Relaxed structures: Im-3m Li(100) on Fm-3m YP(100)

13 cells of Li(100) on 10 of YP(100), with [032] along [01-2]; the film is strained by +1.2% and +1.2% in the plane and −1.8% along its normal. The learned potential PET-MAD placed the film on the substrate, for up to three pairs of terminations. DFT then relaxed up to 6 Å on each side of the interface, with the rest of the substrate held and the rest of the film rigid, and the same atoms of each slab alone.

The interface (Li91P50Y50), relaxed in r2SCAN+rVV10:
191
Lattice="4.009 12.027 0 -12.027 4.009 0 0 0 38.4" pbc="T T F"
P -6.013 2.008 7.417
P -2.004 2.008 7.417
P -10.022 6.017 7.417
P -6.013 6.017 7.417
P -2.004 6.017 7.417
P 2.005 6.017 7.417
P -6.013 10.026 7.417
P -2.004 10.026 7.417
P 2.005 10.026 7.417
P -6.013 14.035 7.417
Y -0.001 0.004 7.535
Y -8.019 4.013 7.535
Y -4.01 4.013 7.535
Y 0 4.013 7.535
Y -8.019 8.022 7.535
Y -4.01 8.022 7.535
Y 0 8.022 7.535
Y -8.019 12.031 7.535
Y -4.01 12.031 7.535
Y 0 12.031 7.535
P -0.003 0.002 10.29
Y -6.014 2.006 10.263
Y -2.005 2.006 10.263
P -8.021 4.011 10.29
P -4.012 4.011 10.29
P -0.003 4.011 10.29
Y -10.023 6.015 10.263
Y -6.014 6.015 10.263
Y -2.005 6.015 10.263
Y 2.004 6.015 10.263
P -8.021 8.02 10.29
P -4.012 8.02 10.29
P -0.003 8.02 10.29
Y -6.014 10.024 10.263
Y -2.005 10.024 10.263
Y 2.004 10.024 10.263
P -8.021 12.029 10.29
P -4.012 12.029 10.29
P -0.003 12.029 10.29
Y -6.014 14.033 10.263
Y 0 0 13.108
P -6.013 2.005 13.108
P -2.005 2.005 13.108
Y -8.018 4.009 13.108
Y -4.009 4.009 13.108
Y 0 4.009 13.108
P -10.023 6.014 13.108
P -6.013 6.013 13.108
P -2.005 6.013 13.108
P 2.005 6.013 13.108
Y -8.018 8.018 13.108
Y -4.009 8.018 13.108
Y 0 8.018 13.108
P -6.013 10.023 13.108
P -2.005 10.023 13.108
P 2.005 10.023 13.108
Y -8.018 12.027 13.108
Y -4.009 12.027 13.108
Y 0 12.027 13.108
P -6.013 14.031 13.108
Y -6.007 2.007 15.91
Y -2 1.997 15.875
P -12.011 4.012 15.937
P -4.012 4.022 15.929
Y -10.03 6.017 15.917
Y -6.016 6.001 15.897
Y -2.004 6.016 15.913
P -8.005 8.015 15.948
P -4.019 8.016 15.949
Y -10.02 10.015 15.914
Y -6.009 10.029 15.896
Y -1.994 10.014 15.917
Y 2.002 10.024 15.877
P -8.013 12.008 15.934
P -0.015 12.018 15.94
Y -6.019 14.023 15.912
P -8.027 4.018 15.959
P 0.005 4.021 15.95
P -0.002 8.002 15.951
P -3.999 12.013 15.958
Y -3.954 3.946 18.604
Y -8.106 3.953 18.642
Y -0.057 4.005 18.638
Y -8.001 8.02 18.618
Y -4.018 8.005 18.619
Y 0.063 8.013 18.639
Y 0.042 12.016 18.64
Y 3.97 12.032 18.634
Y -8.065 12.079 18.613
Y -3.922 12.07 18.641
P -1.993 1.987 18.688
P 1.998 10.032 18.689
P -5.996 2.048 18.859
P -6.03 13.979 18.873
P -2.041 6.022 19.06
P -10.034 6.066 19.084
P -9.981 10.001 19.062
P -1.988 9.961 19.088
P -6.035 5.97 19.234
P -5.985 10.052 19.242
Li -6.057 3.81 20.848
Li -1.919 7.829 20.894
Li -10.096 8.175 20.884
Li -5.936 12.209 20.881
Li -2.15 2.149 21.011
Li -4.025 5.888 20.953
Li -8.2 5.969 20.955
Li -6.012 8.003 21.028
Li 2.141 9.82 21.009
Li -3.817 10.042 20.962
Li -7.996 10.127 20.963
Li -1.562 13.25 21.126
Li -6.603 14.754 21.14
Li -1.414 5.074 21.572
Li -11.088 5.725 21.587
Li 1.4 6.895 21.572
Li -0.933 10.28 21.59
Li -8.485 3.354 22.667
Li 2.031 11.991 22.728
Li -3.51 12.514 22.799
Li -4.061 3.023 22.857
Li -8.004 12.911 22.876
Li -6.194 5.572 23.049
Li -3.807 7.872 23
Li -8.223 8.098 23.005
Li -5.831 10.386 23.067
Li 0.948 4.588 23.872
Li -0.952 7.349 23.882
Li -1.34 2.608 23.975
Li 1.319 9.342 23.966
Li -0.565 12.294 24.017
Li -7.433 15.686 24.021
Li -3.534 5.313 24.228
Li -9.008 5.728 24.219
Li -3.003 10.169 24.265
Li -8.49 10.631 24.252
Li -6.488 2.928 24.402
Li -5.567 13.046 24.396
Li -6.012 7.971 24.612
Li -4.162 2.731 26.017
Li -9.097 3.347 26.017
Li -1.387 4.889 26.017
Li -6.321 5.506 26.017
Li -11.255 6.123 26.017
Li 1.389 7.048 26.017
Li -3.546 7.665 26.017
Li -8.48 8.281 26.017
Li -0.77 9.823 26.017
Li -5.704 10.44 26.017
Li 2.005 11.982 26.017
Li -2.929 12.599 26.017
Li -7.863 13.216 26.017
Li -1.698 2.424 27.673
Li -6.632 3.041 27.673
Li 1.078 4.583 27.673
Li -3.856 5.2 27.673
Li -8.79 5.817 27.673
Li -1.081 7.359 27.673
Li -6.015 7.975 27.673
Li 1.695 9.517 27.673
Li -3.24 10.134 27.673
Li -8.174 10.751 27.673
Li -0.464 12.293 27.673
Li -5.398 12.909 27.673
Li -7.557 15.685 27.673
Li -4.165 2.738 29.308
Li -9.1 3.355 29.308
Li -1.39 4.897 29.308
Li -6.324 5.514 29.308
Li -11.258 6.13 29.308
Li 1.385 7.056 29.308
Li -3.549 7.672 29.308
Li -8.483 8.289 29.308
Li -0.773 9.831 29.308
Li -5.707 10.448 29.308
Li 2.002 11.99 29.308
Li -2.932 12.607 29.308
Li -7.866 13.223 29.308
Li -1.702 2.431 31.123
Li -6.636 3.048 31.123
Li 1.073 4.59 31.123
Li -3.861 5.207 31.123
Li -8.795 5.823 31.123
Li -1.085 7.365 31.123
Li -6.02 7.982 31.123
Li 1.69 9.524 31.123
Li -3.244 10.141 31.123
Li -8.178 10.758 31.123
Li -0.469 12.299 31.123
Li -5.403 12.916 31.123
Li -7.562 15.692 31.123

The strained slab of Im-3m Li(100) alone (Li91), relaxed in r2SCAN+rVV10:
91
Lattice="4.009 12.027 0 -12.027 4.009 0 0 0 24" pbc="T T F"
Li -1.706 2.429 6.892
Li -6.64 3.046 6.892
Li 1.07 4.588 6.892
Li -3.865 5.204 6.892
Li -8.799 5.821 6.892
Li -1.089 7.363 6.892
Li -6.023 7.98 6.892
Li 1.686 9.522 6.892
Li -3.248 10.138 6.892
Li -8.182 10.755 6.892
Li -0.472 12.297 6.892
Li -5.407 12.914 6.892
Li -7.565 15.69 6.892
Li -4.169 2.736 8.707
Li -9.104 3.352 8.707
Li -1.394 4.894 8.707
Li -6.328 5.511 8.707
Li -11.262 6.128 8.707
Li 1.382 7.053 8.707
Li -3.553 7.67 8.707
Li -8.487 8.287 8.707
Li -0.777 9.828 8.707
Li -5.711 10.445 8.707
Li 1.998 11.987 8.707
Li -2.936 12.604 8.707
Li -7.87 13.221 8.707
Li -1.701 2.423 10.344
Li -6.635 3.039 10.344
Li 1.075 4.581 10.344
Li -3.859 5.198 10.344
Li -8.793 5.815 10.344
Li -1.084 7.357 10.344
Li -6.018 7.974 10.344
Li 1.692 9.515 10.344
Li -3.243 10.132 10.344
Li -8.177 10.749 10.344
Li -0.467 12.291 10.344
Li -5.401 12.908 10.344
Li -7.56 15.683 10.344
Li -4.166 2.729 12.002
Li -9.1 3.345 12.002
Li -1.391 4.887 12.002
Li -6.325 5.504 12.002
Li -11.259 6.121 12.002
Li 1.385 7.046 12.002
Li -3.549 7.663 12.002
Li -8.483 8.28 12.002
Li -0.774 9.821 12.002
Li -5.708 10.438 12.002
Li 2.002 11.98 12.002
Li -2.933 12.597 12.002
Li -7.867 13.214 12.002
Li -1.701 2.422 13.658
Li -6.636 3.039 13.658
Li 1.074 4.581 13.658
Li -3.86 5.198 13.658
Li -8.794 5.815 13.658
Li -1.085 7.357 13.658
Li -6.019 7.973 13.658
Li 1.691 9.515 13.658
Li -3.243 10.132 13.658
Li -8.178 10.749 13.658
Li -0.468 12.291 13.658
Li -5.402 12.908 13.658
Li -7.561 15.683 13.658
Li -4.169 2.736 15.293
Li -9.103 3.353 15.293
Li -1.394 4.895 15.293
Li -6.328 5.512 15.293
Li -11.262 6.128 15.293
Li 1.382 7.053 15.293
Li -3.553 7.67 15.293
Li -8.487 8.287 15.293
Li -0.777 9.829 15.293
Li -5.711 10.446 15.293
Li 1.998 11.988 15.293
Li -2.936 12.604 15.293
Li -7.87 13.221 15.293
Li -1.706 2.429 17.108
Li -6.64 3.046 17.108
Li 1.069 4.588 17.108
Li -3.865 5.205 17.108
Li -8.799 5.821 17.108
Li -1.089 7.363 17.108
Li -6.023 7.98 17.108
Li 1.686 9.522 17.108
Li -3.248 10.139 17.108
Li -8.182 10.755 17.108
Li -0.473 12.297 17.108
Li -5.407 12.914 17.108
Li -7.565 15.69 17.108
